Relaxed structures from a DFT study of these cases:
- an O vacancy with added S near the interface of amorphous Al2O3 on amorphous In3GaZn2O8
- an O vacancy near the interface of amorphous Al2O3 on amorphous In3GaZn2O8

They can include metastable forms and reference structures, such as a clean host or a free molecule. Learned potentials proposed many of the starting structures, and made any amorphous part.

A periodic cell (Al52Ga10In30O157SZn20, charge +4, net moment 2 μB), relaxed in r2SCAN:
270
Lattice="11 0 0 0 11 0 0 0 26.1985" pbc="T T T"
O 0.318 10.041 0.229
In 8.174 3.54 0.331
O 7.523 9.444 0.295
O 5.409 7.088 0.398
In 2.525 3.702 0.627
Zn 3.584 0.298 0.75
Zn 6.892 0.213 0.783
O 9.182 5.15 1.029
Ga 5.671 5.249 1.002
O 5.972 3.21 1.117
In 3.413 7.413 1.149
In 9.402 9.118 1.091
O 1.285 7.712 1.205
O 3.806 5.182 1.42
In 0.07 5.994 1.442
Zn 0.063 2.361 1.646
O 9.182 2.326 1.684
O 3.254 9.641 1.732
O 3.275 2.009 1.882
Zn 1.319 9.72 1.973
O 1.008 3.939 2.302
O 5.824 0.109 2.413
O 9.422 7.473 2.393
O 8.854 10.597 2.527
O 0.842 0.754 2.596
O 6.476 5.681 2.691
Zn 8.405 5.741 2.72
In 5.311 2.124 2.756
O 3.98 7.228 3.184
Zn 4.089 5.152 3.405
Ga 2.329 1.531 3.45
Zn 8.862 2.767 3.511
In 4.285 9.471 3.54
Ga 10.289 0.068 3.585
O 0.547 6.474 3.634
O 0.199 9.409 3.622
O 7.154 1.998 3.88
O 9.409 4.533 4.025
Ga 10.176 7.706 4.093
In 7.252 10.722 4.087
O 3.559 0.381 4.247
O 4.676 3.498 4.206
O 6.137 8.95 4.23
Zn 2.303 7.093 4.256
In 0.614 4.404 4.357
In 6.336 6.895 4.539
O 10.045 1.571 4.583
O 2.622 5.272 4.831
O 1.776 2.552 4.886
O 8.491 7.127 4.974
O 2.922 8.708 5.159
Zn 1.149 9.452 5.343
O 8.905 10.214 5.453
In 6.335 2.881 5.591
O 6.801 4.994 5.659
O 6.388 0.548 5.945
O 10.81 8.077 5.886
Zn 4.323 0.519 5.992
In 3.188 3.834 6.118
In 8.906 5.041 6.058
O 5.15 6.941 6.292
In 9.119 1.089 6.421
O 0.051 4.786 6.39
Zn 1.214 1.509 6.473
O 4.563 2.361 6.634
In 8.844 8.435 6.725
O 8.148 2.996 6.761
O 1.299 10.599 6.829
In 3.819 8.28 7.039
Zn 0.334 6.556 7.073
Zn 5.834 5.453 7.302
O 10.67 1.741 7.551
O 4.307 10.339 7.575
O 2.134 2.827 7.683
O 9.291 6.483 7.653
O 7.139 8.859 7.813
O 1.713 7.773 7.853
In 6.394 10.855 7.96
O 4.161 4.682 8.083
Ga 0.889 9.487 8.198
O 8.312 0.604 8.345
In 3.996 2.532 8.687
O 10.133 9.241 8.832
In 7.787 2.806 8.859
In 0.376 3.108 8.872
O 6.819 4.843 8.944
O 5.943 1.732 9.003
O 4.282 8.042 9.123
Zn 8.643 5.633 9.283
O 9.508 3.877 9.649
In 6.48 8.103 9.578
Zn 2.247 7.512 9.762
O 1.762 9.692 9.829
In 3.877 10.118 9.761
In 9.28 0.007 10.049
O 3.232 1.104 10.014
In 4.775 5.237 10.017
O 6.013 10.092 10.215
O 10.819 1.368 10.372
O 1.658 3.698 10.418
O 8.444 7.272 10.394
Ga 10.111 8.092 10.364
O 0.475 6.923 10.569
Zn 1.475 0.463 10.682
O 4.587 3.28 10.762
O 8.025 1.724 10.877
Zn 6.018 1.802 10.992
O 3.141 6.31 11.009
O 5.95 6.667 10.994
Ga 2.923 2.794 11.548
O 9.819 9.535 11.569
In 9.694 2.659 11.662
In 1.292 5.331 11.735
O 3.705 9.464 11.952
Zn 7.605 6.988 12.19
Zn 5.615 10.238 12.23
O 2.069 1.348 12.333
In 4.45 7.449 12.266
O 10.547 4.273 12.529
O 5.508 1.08 12.687
O 2.849 4.17 12.794
O 6.213 8.522 12.862
S 5.66 4.546 13.027
O 7.269 4.912 12.967
O 10.107 1.414 13.393
Ga 9.937 9.007 13.368
O 8.655 7.666 13.648
In 2.495 9.446 13.644
Ga 0.939 1.441 13.746
O 0.642 8.372 13.726
O 3.389 7.382 14.019
O 1.054 5.674 14.098
Al 10.989 4.291 14.234
Zn 3.17 5.293 14.228
Ga 6.111 1.427 14.36
O 7.653 2.499 14.533
Al 7.872 4.237 14.584
O 1.381 10.916 14.61
In 7.106 8.766 14.725
O 0.964 2.948 14.776
O 9.398 9.95 14.903
Al 0.775 7.14 15.008
O 6.494 10.718 15.031
O 9.509 4.636 15.156
In 9.228 1.118 15.316
O 7.251 5.586 15.559
O 3.125 9.372 15.683
O 4.021 5.781 15.938
O 10.277 7.335 15.909
O 5.308 1.673 16.037
Al 3.663 7.662 15.953
O 5.633 7.688 15.986
Al 8.845 6.316 16.188
O 1.946 6.931 16.275
Al 1.902 10.523 16.32
O 2.934 3.593 16.418
Al 9.807 9.016 16.4
Al 5.708 5.855 16.482
Al 1.275 2.706 16.592
O 10.442 2.17 16.726
O 8.14 8.216 16.672
Al 6.254 0.291 16.836
Al 2.353 5.245 16.844
O 8.094 0.363 16.935
O 2.064 1.161 16.885
Al 4.473 2.93 17.001
O 0.343 9.741 16.965
O 0.639 4.425 17.092
O 5.698 4.2 17.271
Al 9.863 3.765 17.375
O 5.554 9.807 17.49
O 8.141 3.034 17.641
Al 6.519 8.227 17.569
O 8.942 5.334 17.657
O 3.876 7.752 17.93
O 6.581 6.391 18.034
Al 7.28 4.521 18.094
O 2.611 10.257 18.189
Al 8.061 1.441 18.337
Al 4.109 9.415 18.413
O 4.08 2.117 18.487
O 2.552 5.37 18.583
O 6.387 1.016 18.669
Al 2.513 1.162 18.739
Al 0.871 9.634 18.705
O 1.397 2.617 18.796
Al 2.793 7.011 19.133
O 10.188 3.549 19.197
Al 1.113 4.401 19.17
O 10.148 9.115 19.247
O 1.368 8.032 19.279
O 6.825 8.49 19.305
O 0.786 0.248 19.54
O 9.296 0.968 19.484
Al 10.87 1.903 19.549
O 0.054 5.791 19.554
Al 7.203 6.78 19.767
Al 5.08 1.577 19.875
O 7.515 4.724 19.869
Al 10.65 7.477 19.938
Al 9.421 5.058 19.987
O 8.919 6.834 20.118
O 4.495 9.414 20.146
Al 9.416 10.358 20.254
O 3.35 0.888 20.409
Al 6.274 9.717 20.493
O 3.494 6.759 20.738
O 5.899 2.835 20.946
O 1.796 4.273 20.945
O 5.979 6.331 20.965
O 7.928 10.099 21.059
O 5.717 0.373 21.178
O 0.377 1.907 21.289
Al 6.164 4.58 21.312
Al 0.883 0.198 21.448
Al 3.705 10.438 21.424
O 1.993 9.828 21.525
O 9.816 4.621 21.667
Al 2.899 5.423 21.691
O 0.114 7.439 21.681
O 10.353 10.385 21.731
Al 4.887 7.445 21.852
Al 1.313 3.063 22.133
O 6.14 8.751 22.078
Al 6.513 1.657 22.232
O 4.321 4.527 22.27
Al 1.682 8.196 22.444
Al 0.046 5.716 22.584
O 8.158 2.257 22.683
O 3.52 8.376 22.696
Al 7.582 9.553 22.703
O 7.166 4.798 22.835
O 1.811 6.303 22.795
O 2.694 2.345 23.007
Al 8.787 4.029 22.985
O 4.006 10.94 23.195
O 0.95 0.38 23.421
O 0.618 4.04 23.378
Al 10.439 10.005 23.443
Al 4.099 3.283 23.491
O 8.984 8.88 23.512
O 7.034 0.064 23.56
O 5.082 6.681 23.618
O 5.549 2.275 23.654
Al 2.608 0.769 23.832
O 9.769 5.868 23.816
O 0.715 8.8 23.899
Al 6.502 5.791 24.153
Al 8.485 1.44 24.255
Al 4.083 7.994 24.304
Al 5.39 10.852 24.316
Al 9.202 7.36 24.462
O 9.799 0.3 24.599
O 9.313 3.323 24.619
O 7.484 7.12 24.837
O 5.325 9.159 24.869
Al 0.034 3.81 25
O 3.965 3.356 25.27
Al 0.508 0.57 25.374
O 2.743 7.945 25.39
O 2.331 0.506 25.511
O 6.451 4.628 25.49
O 7.411 1.772 25.648
Al 5.63 2.563 25.568
Al 0.958 8.372 25.662
O 5.146 0.76 25.83
O 10.216 7.732 25.843
Al 6.497 8.224 25.832
O 0.481 2.295 25.886
O 0.964 4.931 25.998

A periodic cell (Al52Ga10In30O157SZn20, charge +2), relaxed in r2SCAN:
270
Lattice="11 0 0 0 11 0 0 0 26.1985" pbc="T T T"
O 0.32 10.056 0.222
O 7.529 9.468 0.269
In 8.212 3.534 0.373
O 5.425 7.112 0.403
In 2.523 3.706 0.62
Zn 3.608 0.309 0.743
Zn 6.934 0.252 0.783
O 9.157 5.205 0.99
Ga 5.681 5.263 0.993
O 5.993 3.227 1.117
In 3.417 7.421 1.125
In 9.396 9.117 1.079
O 1.287 7.722 1.184
O 3.814 5.189 1.405
In 0.044 6.017 1.413
Zn 0.029 2.391 1.625
O 9.162 2.242 1.669
O 3.258 9.65 1.72
O 3.282 2.015 1.883
Zn 1.323 9.726 1.967
O 1.014 3.942 2.285
O 5.835 0.117 2.399
O 9.415 7.488 2.392
O 0.845 0.77 2.574
O 8.838 10.535 2.559
In 5.323 2.13 2.748
O 6.47 5.69 2.692
Zn 8.405 5.737 2.707
O 3.947 7.231 3.167
Zn 4.08 5.148 3.399
Ga 10.295 0.086 3.533
Ga 2.325 1.543 3.451
Zn 8.853 2.737 3.488
In 4.258 9.456 3.546
O 0.527 6.477 3.615
O 0.208 9.423 3.625
O 7.143 1.982 3.902
O 9.394 4.514 4.007
Ga 10.162 7.718 4.091
In 7.24 10.708 4.102
O 3.53 0.362 4.246
O 4.673 3.494 4.193
Zn 2.276 7.09 4.242
O 6.114 8.94 4.228
In 0.599 4.402 4.33
In 6.337 6.883 4.545
O 10.027 1.536 4.594
O 2.61 5.267 4.82
O 1.759 2.55 4.894
O 8.481 7.114 4.974
O 2.891 8.693 5.164
Zn 1.128 9.468 5.362
O 8.848 10.186 5.506
In 6.298 2.861 5.604
O 6.788 4.976 5.667
O 10.791 8.075 5.884
Zn 4.298 0.493 5.993
O 6.355 0.54 5.965
In 8.89 5.009 6.047
In 3.142 3.866 6.165
O 0.034 4.791 6.348
O 5.117 6.902 6.269
In 9.095 1.065 6.434
Zn 1.176 1.523 6.497
O 4.499 2.347 6.621
In 8.825 8.411 6.748
O 8.113 2.97 6.769
O 1.255 10.597 6.865
In 3.796 8.235 7.036
Zn 0.307 6.541 7.063
Zn 5.809 5.431 7.312
O 4.296 10.28 7.543
O 10.624 1.769 7.561
O 2.074 2.861 7.713
O 9.269 6.447 7.656
O 7.105 8.814 7.82
O 1.685 7.735 7.858
In 6.362 10.824 7.984
O 4.142 4.673 8.088
Ga 0.861 9.453 8.219
O 8.283 0.578 8.362
In 3.94 2.471 8.679
O 10.093 9.208 8.835
In 7.752 2.777 8.871
In 0.332 3.08 8.943
O 5.91 1.717 9.027
O 6.789 4.817 8.957
O 4.256 7.988 9.119
Zn 8.618 5.609 9.299
In 6.476 8.057 9.596
O 9.451 3.85 9.672
In 3.836 10.039 9.743
Zn 2.212 7.44 9.774
O 3.133 0.966 9.852
O 1.702 9.603 9.866
In 4.767 5.167 10.064
In 9.236 10.993 10.075
O 5.988 10.045 10.188
O 10.779 1.349 10.397
O 8.434 7.239 10.424
Ga 10.09 8.081 10.387
O 1.533 3.756 10.505
O 0.442 6.907 10.615
Zn 1.448 0.431 10.661
O 4.402 3.201 10.682
O 7.972 1.699 10.903
Zn 5.949 1.901 11.046
O 3.121 6.273 11.04
O 5.945 6.625 10.996
Ga 2.81 2.887 11.605
O 9.811 9.536 11.577
In 9.626 2.632 11.713
In 1.229 5.386 11.886
O 3.695 9.446 11.942
Zn 7.621 6.867 12.242
In 4.458 7.441 12.241
Zn 5.614 10.232 12.193
O 2.062 1.351 12.292
O 10.479 4.208 12.603
O 5.498 1.05 12.697
O 6.213 8.521 12.836
O 2.77 4.184 12.9
S 5.764 4.422 12.995
O 7.427 4.944 13.023
O 10.12 1.336 13.391
Ga 9.941 9.031 13.384
Ga 0.953 1.409 13.73
O 8.652 7.711 13.653
In 2.513 9.398 13.653
O 0.637 8.383 13.765
O 3.441 7.354 14.018
Zn 3.711 5.205 14.137
O 0.877 5.698 14.071
Al 10.982 4.23 14.294
Ga 6.128 1.443 14.352
O 7.68 2.479 14.547
Al 7.907 4.24 14.624
O 1.443 10.906 14.602
In 7.098 8.781 14.697
O 0.983 2.886 14.791
O 9.414 9.966 14.926
Al 0.733 7.117 15.029
O 6.503 10.723 15.042
In 9.258 1.14 15.335
O 9.543 4.378 15.318
O 7.333 5.614 15.623
O 3.154 9.354 15.688
Al 3.672 7.643 15.939
O 5.336 1.68 16.044
O 4.072 5.786 15.97
O 10.256 7.348 15.974
O 5.666 7.701 15.985
O 1.962 6.916 16.24
Al 1.942 10.518 16.318
O 2.983 3.574 16.402
Al 8.771 6.466 16.392
Al 9.824 9.06 16.426
Al 5.755 5.862 16.497
Al 1.321 2.682 16.606
O 8.146 8.26 16.733
Al 6.276 0.302 16.838
O 10.492 2.11 16.789
Al 2.387 5.228 16.781
O 8.12 0.347 16.946
O 2.129 1.147 16.889
Al 4.504 2.925 17.02
O 0.68 4.414 17.035
O 0.376 9.757 16.966
Al 9.882 3.782 17.255
O 5.727 4.205 17.287
O 5.551 9.832 17.506
O 8.166 3.035 17.605
Al 6.499 8.257 17.581
O 8.966 5.343 17.731
O 3.904 7.75 17.93
O 6.618 6.414 18.032
Al 7.305 4.497 18.11
O 2.633 10.251 18.201
Al 8.092 1.451 18.326
Al 4.119 9.408 18.433
O 4.104 2.121 18.512
O 2.574 5.366 18.533
O 6.414 1.046 18.658
Al 0.896 9.643 18.709
Al 2.542 1.158 18.751
O 1.441 2.631 18.77
O 10.225 3.566 19.135
Al 1.121 4.423 19.131
Al 2.798 6.995 19.112
O 10.174 9.135 19.244
O 1.396 8.043 19.268
O 6.81 8.502 19.314
O 0.808 0.27 19.52
O 9.312 0.984 19.485
Al 10.89 1.926 19.492
O 0.082 5.82 19.499
Al 7.221 6.796 19.767
Al 5.107 1.572 19.891
O 7.517 4.723 19.873
Al 9.457 5.083 19.906
Al 10.673 7.486 19.953
O 8.93 6.852 20.079
O 4.507 9.401 20.171
Al 9.432 10.373 20.248
O 3.377 0.848 20.423
Al 6.287 9.732 20.506
O 3.503 6.763 20.723
O 1.819 4.306 20.927
O 5.904 2.851 20.953
O 5.991 6.348 20.956
O 7.954 10.073 21.051
O 5.789 0.395 21.161
O 0.398 1.941 21.247
Al 6.182 4.595 21.306
Al 0.881 0.234 21.436
O 1.94 9.822 21.502
Al 3.656 10.366 21.452
O 9.836 4.664 21.612
Al 2.904 5.452 21.714
O 0.095 7.473 21.679
O 10.343 10.45 21.735
Al 4.892 7.471 21.817
Al 1.317 3.099 22.103
O 6.153 8.766 22.088
Al 6.549 1.677 22.232
O 4.341 4.552 22.274
Al 1.642 8.175 22.416
Al 0.066 5.779 22.528
O 3.526 8.445 22.642
O 8.183 2.308 22.675
Al 7.595 9.576 22.703
O 7.178 4.833 22.831
O 1.847 6.322 22.831
O 2.699 2.382 22.993
Al 8.832 4.119 22.973
O 4.012 10.968 23.184
O 0.605 4.06 23.348
O 0.97 0.414 23.403
Al 10.447 10.028 23.433
O 7.042 0.091 23.539
Al 4.112 3.302 23.481
O 8.991 8.907 23.524
O 5.558 2.289 23.647
O 5.067 6.721 23.6
Al 2.622 0.81 23.822
O 9.754 5.872 23.772
O 0.724 8.832 23.896
Al 6.482 5.812 24.142
Al 8.542 1.527 24.251
Al 4.074 8.048 24.261
Al 5.405 10.894 24.303
Al 9.201 7.366 24.441
O 9.821 0.339 24.589
O 9.332 3.347 24.615
O 7.478 7.14 24.816
O 5.324 9.193 24.854
Al 0.055 3.832 24.978
O 3.967 3.361 25.262
Al 0.525 0.588 25.367
O 2.755 7.987 25.374
O 2.347 0.516 25.5
O 6.426 4.64 25.473
O 7.425 1.806 25.624
Al 5.655 2.601 25.557
Al 0.963 8.393 25.645
O 5.165 0.79 25.826
O 10.221 7.736 25.822
Al 6.493 8.25 25.812
O 0.515 2.32 25.868
O 0.97 4.953 25.985

A periodic cell (Al52Ga10In30O157SZn20, charge +3, net moment 1 μB), relaxed in r2SCAN:
270
Lattice="11 0 0 0 11 0 0 0 26.1985" pbc="T T T"
O 0.318 10.047 0.228
O 7.528 9.461 0.28
In 8.213 3.52 0.384
O 5.428 7.106 0.408
In 2.528 3.711 0.62
Zn 3.606 0.307 0.744
Zn 6.925 0.241 0.782
O 9.162 5.191 1
Ga 5.688 5.26 0.994
O 5.999 3.225 1.126
In 3.424 7.421 1.128
In 9.398 9.114 1.08
O 1.296 7.717 1.192
O 3.82 5.189 1.408
In 0.047 6.017 1.418
Zn 0.04 2.403 1.625
O 9.176 2.233 1.675
O 3.266 9.65 1.724
O 3.295 2.019 1.88
Zn 1.332 9.717 1.961
O 1.024 3.948 2.295
O 5.838 0.112 2.412
O 9.426 7.483 2.397
O 0.857 0.769 2.56
O 8.847 10.532 2.561
O 6.473 5.685 2.7
Zn 8.409 5.74 2.706
In 5.328 2.128 2.752
O 3.974 7.237 3.172
Ga 2.331 1.541 3.433
Zn 4.097 5.158 3.392
Ga 10.31 0.096 3.513
Zn 8.875 2.75 3.486
In 4.286 9.473 3.535
O 0.547 6.488 3.63
O 0.215 9.428 3.62
O 7.162 1.994 3.89
O 9.414 4.524 4.017
Ga 10.179 7.725 4.089
In 7.26 10.711 4.091
O 3.54 0.375 4.248
O 4.678 3.5 4.204
Zn 2.302 7.101 4.241
O 6.13 8.948 4.242
In 0.615 4.418 4.337
In 6.341 6.895 4.541
O 10.052 1.54 4.585
O 2.629 5.28 4.825
O 1.773 2.556 4.874
O 8.495 7.122 4.977
O 2.924 8.706 5.164
Zn 1.153 9.469 5.337
O 8.857 10.196 5.513
In 6.336 2.877 5.589
O 6.803 4.989 5.665
O 6.364 0.546 5.94
O 10.811 8.088 5.887
Zn 4.311 0.519 5.987
In 8.911 5.034 6.042
In 3.184 3.827 6.099
O 5.163 6.946 6.305
In 9.122 1.077 6.42
O 0.056 4.787 6.379
Zn 1.202 1.511 6.455
O 4.559 2.363 6.633
In 8.835 8.421 6.732
O 8.149 2.986 6.762
O 1.31 10.601 6.836
In 3.819 8.279 7.038
Zn 0.336 6.557 7.055
Zn 5.834 5.447 7.305
O 10.667 1.735 7.553
O 4.303 10.34 7.58
O 2.132 2.827 7.674
O 9.292 6.473 7.652
O 7.136 8.855 7.834
O 1.712 7.768 7.856
In 6.393 10.852 7.947
O 4.162 4.681 8.091
Ga 0.888 9.483 8.194
O 8.307 0.604 8.352
In 3.991 2.533 8.681
O 10.135 9.236 8.841
In 7.787 2.798 8.857
In 0.378 3.101 8.867
O 5.937 1.726 9.002
O 6.819 4.834 8.954
O 4.274 8.044 9.129
Zn 8.642 5.626 9.28
In 6.471 8.106 9.591
O 9.508 3.869 9.652
Zn 2.248 7.507 9.762
O 1.761 9.69 9.828
In 3.874 10.122 9.761
O 3.226 1.11 10.021
In 4.78 5.228 10.021
In 9.276 10.998 10.049
O 6.004 10.095 10.229
O 10.815 1.358 10.375
O 1.662 3.689 10.416
O 8.444 7.263 10.399
Ga 10.112 8.085 10.369
O 0.479 6.92 10.578
Zn 1.469 0.452 10.686
O 4.59 3.272 10.767
O 8.021 1.717 10.883
Zn 6.016 1.79 10.991
O 3.141 6.303 11.009
O 5.947 6.666 10.999
Ga 2.922 2.779 11.546
O 9.815 9.528 11.575
In 9.692 2.651 11.662
In 1.298 5.321 11.735
O 3.696 9.461 11.958
Zn 7.601 6.978 12.193
Zn 5.603 10.235 12.241
O 2.06 1.337 12.337
In 4.443 7.445 12.271
O 10.561 4.257 12.525
O 5.498 1.079 12.693
O 2.856 4.158 12.794
O 6.206 8.519 12.868
S 5.648 4.539 13.016
O 7.26 4.899 12.952
O 10.1 1.407 13.398
Ga 9.931 9 13.375
O 8.647 7.661 13.65
O 0.638 8.365 13.726
In 2.49 9.439 13.655
Ga 0.932 1.431 13.753
O 3.383 7.374 14.022
O 1.055 5.667 14.092
Al 10.991 4.284 14.236
Zn 3.169 5.278 14.234
Ga 6.098 1.423 14.37
O 7.641 2.494 14.534
Al 7.86 4.232 14.572
O 1.378 10.91 14.622
In 7.098 8.761 14.732
O 0.967 2.939 14.775
O 9.398 9.944 14.909
Al 0.771 7.131 15.008
O 6.488 10.714 15.034
O 9.496 4.65 15.119
In 9.218 1.112 15.324
O 7.234 5.581 15.542
O 3.118 9.361 15.69
O 4.017 5.771 15.94
O 10.27 7.328 15.902
O 5.294 1.664 16.046
Al 3.657 7.652 15.964
O 5.625 7.681 15.986
Al 8.841 6.299 16.167
O 1.941 6.92 16.273
Al 1.898 10.514 16.338
O 2.933 3.581 16.426
Al 9.805 9.006 16.41
Al 5.703 5.843 16.485
Al 1.273 2.699 16.599
O 10.437 2.164 16.722
O 8.132 8.212 16.667
Al 6.245 0.286 16.848
Al 2.338 5.232 16.848
O 8.089 0.351 16.939
O 2.055 1.152 16.903
Al 4.465 2.916 17.028
O 0.34 9.73 16.977
O 0.63 4.416 17.06
O 5.696 4.188 17.275
Al 9.865 3.756 17.39
O 5.541 9.799 17.49
O 8.139 3.02 17.642
O 8.929 5.316 17.631
Al 6.51 8.218 17.569
O 3.874 7.74 17.935
O 6.577 6.383 18.028
Al 7.28 4.507 18.099
O 2.61 10.244 18.197
Al 8.056 1.43 18.344
Al 4.106 9.402 18.429
O 4.068 2.106 18.517
O 2.552 5.358 18.581
O 6.376 1.015 18.657
Al 0.871 9.623 18.725
Al 2.502 1.148 18.769
O 1.396 2.626 18.805
Al 2.791 6.995 19.144
O 10.178 3.541 19.2
Al 1.119 4.41 19.204
O 1.376 8.022 19.279
O 6.812 8.486 19.301
O 10.16 9.112 19.267
O 0.79 0.257 19.539
O 9.295 0.961 19.487
O 0.046 5.788 19.518
Al 10.866 1.906 19.557
Al 7.205 6.776 19.762
Al 5.076 1.554 19.902
O 7.515 4.718 19.867
Al 9.429 5.067 19.986
Al 10.655 7.463 19.971
O 8.912 6.831 20.1
O 4.498 9.392 20.162
Al 9.423 10.353 20.264
O 3.356 0.829 20.435
Al 6.279 9.715 20.502
O 3.493 6.752 20.748
O 5.896 2.838 20.95
O 1.81 4.296 20.965
O 5.977 6.331 20.954
O 7.942 10.06 21.054
O 5.778 0.38 21.164
O 0.388 1.924 21.288
Al 6.165 4.581 21.316
Al 0.877 0.212 21.465
O 1.929 9.797 21.503
Al 3.648 10.339 21.464
O 9.834 4.641 21.661
Al 2.902 5.444 21.748
O 0.092 7.442 21.694
Al 4.89 7.455 21.829
O 10.331 10.438 21.751
Al 1.314 3.082 22.14
O 6.147 8.75 22.084
Al 6.542 1.662 22.232
O 4.34 4.537 22.285
Al 1.637 8.16 22.429
Al 0.07 5.764 22.573
O 3.527 8.445 22.644
O 8.174 2.296 22.685
Al 7.587 9.559 22.708
O 7.168 4.824 22.836
O 1.851 6.317 22.864
O 2.7 2.367 23.009
Al 8.813 4.096 23.004
O 4.009 10.954 23.192
O 0.972 0.396 23.413
O 0.616 4.056 23.377
Al 10.435 10.011 23.448
O 7.044 0.079 23.544
Al 4.114 3.287 23.493
O 8.982 8.891 23.533
O 5.06 6.713 23.605
O 5.556 2.269 23.653
Al 2.622 0.794 23.835
O 9.755 5.855 23.809
O 0.716 8.818 23.903
Al 6.476 5.805 24.148
Al 8.53 1.502 24.257
Al 4.074 8.05 24.265
Al 5.405 10.892 24.307
Al 9.197 7.355 24.458
O 9.818 0.327 24.599
O 9.328 3.329 24.629
O 7.473 7.13 24.823
O 5.329 9.188 24.855
Al 0.046 3.83 24.998
O 3.973 3.354 25.271
Al 0.521 0.582 25.377
O 2.758 7.991 25.38
O 2.342 0.508 25.512
O 6.428 4.63 25.476
O 7.422 1.793 25.634
Al 5.658 2.594 25.566
Al 0.965 8.386 25.652
O 5.165 0.782 25.834
O 10.222 7.728 25.836
Al 6.494 8.245 25.817
O 0.515 2.316 25.874
O 0.97 4.951 25.997
